Relaxed structures: Ba0.5Pb0.5SnO3/SrHf0.75Sn0.25O3 on Ba0.5Pb0.5SnO3(001)

Each layer is strained to the substrate's lattice, and an alloy is one ordered cell. In a superlattice, the layers' middles were held while the interfaces relaxed.

Bulk SrHf0.75Sn0.25O3, strained in its (001) plane, started from a⁻a⁻c⁻ tilts (SrHf0.75Sn0.25O3), relaxed in r2SCAN:
{"group": "P-1", "cell": {"a": 5.801, "b": 5.801, "c": 8.116, "alpha": 90.01, "beta": 90.04, "gamma": 90.0}, "sites": [["Hf", "1a", 0, 0, 0], ["Hf", "1b", 0, 0, 0.5], ["Hf", "1e", 0.5, 0.5, 0], ["O", "2i", 0.014, 0.0685, 0.7498], ["O", "2i", 0.2186, 0.7185, 0.9648], ["O", "2i", 0.2251, 0.7238, 0.536], ["O", "2i", 0.276, 0.2253, 0.4633], ["O", "2i", 0.2817, 0.2187, 0.0355], ["O", "2i", 0.4867, 0.5692, 0.2512], ["Sn", "1h", 0.5, 0.5, 0.5], ["Sr", "2i", 0.0241, 0.4957, 0.2514], ["Sr", "2i", 0.4766, 0.9941, 0.749]]}

A superlattice of the two layers (5 Ba, 10 Hf, 72 O, 6 Pb, 14 Sn and 13 Sr atoms), relaxed in r2SCAN:
120
Lattice="5.801 0 0 0 5.801 0 0.0076 0.0192 49.0217" pbc="T T T"
O 4.259 1.341 0.097
O 4.482 4.236 0.231
Ba 2.93 5.759 2.049
O 0.187 0.2 2.064
Pb 0.043 2.741 2.126
O 2.645 2.831 2.071
O 4.464 4.233 3.938
O 4.26 1.356 4.05
Sn 2.881 2.899 4.114
Sn 0.006 5.792 4.117
O 1.555 4.457 4.173
O 1.335 1.555 4.314
Ba 2.871 0.036 6.176
O 3.145 2.997 6.172
Pb 5.673 3.035 6.186
O 5.663 5.582 6.177
O 1.346 1.554 8.071
O 4.25 1.35 8.234
Sn 2.901 2.901 8.233
O 1.551 4.451 8.233
Sn 5.801 5.801 8.233
O 4.455 4.247 8.396
O 0.112 0.229 10.292
Pb 0.134 2.766 10.292
O 2.671 2.789 10.292
Ba 2.933 5.769 10.292
O 4.455 4.247 12.187
O 4.25 1.35 12.349
Sn 2.9 2.901 12.35
Sn 5.801 5.801 12.35
O 1.551 4.451 12.351
O 1.346 1.554 12.513
Ba 2.868 0.032 14.408
O 3.13 3.012 14.408
Pb 5.667 3.035 14.408
O 5.689 5.572 14.408
O 1.516 1.376 16.303
O 1.354 4.267 16.418
O 4.414 1.527 16.519
Sn 2.876 2.905 16.472
Sn 5.797 5.803 16.472
O 4.282 4.41 16.626
O 0.168 0.189 18.53
Pb 0.041 2.797 18.477
O 2.615 2.84 18.534
Ba 2.902 5.789 18.528
O 4.533 4.184 20.298
O 4.177 1.292 20.486
Sn 2.924 2.925 20.586
Sn 5.784 5.802 20.589
O 1.307 1.607 20.835
O 1.639 4.549 20.77
Sr 2.877 0.145 22.615
O 3.212 2.915 22.61
Pb 0.023 2.952 22.564
O 5.477 5.73 22.603
O 1.263 1.662 24.386
O 1.685 4.602 24.461
Hf 2.898 2.926 24.67
Hf 0.004 5.797 24.657
O 4.161 1.278 24.892
O 4.529 4.193 24.978
O 0.377 0.123 26.687
Sr 5.77 2.77 26.696
O 2.511 2.955 26.704
Sr 2.921 5.688 26.694
O 4.2 1.316 28.444
O 4.496 4.209 28.422
Hf 5.799 0.011 28.723
Sn 2.904 2.91 28.726
O 1.31 1.609 29.027
O 1.604 4.506 28.998
Sr 2.875 0.147 30.741
O 3.301 2.839 30.747
Sr 0.036 3.044 30.746
O 5.409 5.725 30.753
O 1.272 1.641 32.499
O 1.635 4.54 32.502
Hf 2.903 2.908 32.788
Hf 5.804 5.808 32.788
O 4.172 1.276 33.074
O 4.535 4.175 33.076
O 0.401 0.09 34.819
Sr 5.77 2.774 34.825
O 2.503 2.986 34.826
Sr 2.929 5.67 34.829
O 4.498 4.21 36.548
O 4.203 1.316 36.554
Sn 2.905 2.911 36.846
Hf 5.805 5.811 36.846
O 1.311 1.611 37.145
O 1.606 4.506 37.139
Sr 2.88 0.151 38.864
O 3.306 2.835 38.866
Sr 0.039 3.048 38.867
O 5.408 5.731 38.874
O 1.273 1.646 40.61
O 1.639 4.547 40.626
Hf 2.907 2.911 40.903
Hf 5.805 5.815 40.905
O 4.171 1.278 41.187
O 4.54 4.177 41.196
O 0.393 0.114 42.939
Sr 5.773 2.775 42.95
O 2.509 2.973 42.939
Sr 2.93 5.674 42.951
O 4.188 1.308 44.716
O 4.504 4.208 44.665
Sn 2.897 2.915 44.955
Hf 0.012 5.808 44.966
O 1.623 4.526 45.212
O 1.297 1.629 45.266
Sr 2.894 0.122 46.982
O 3.254 2.915 46.975
Sr 0.023 3.014 47.03
O 5.46 5.704 46.993
O 1.365 1.557 48.76
O 1.577 4.493 48.808
Hf 2.934 2.924 49.004
Sn 0.008 5.815 49.008
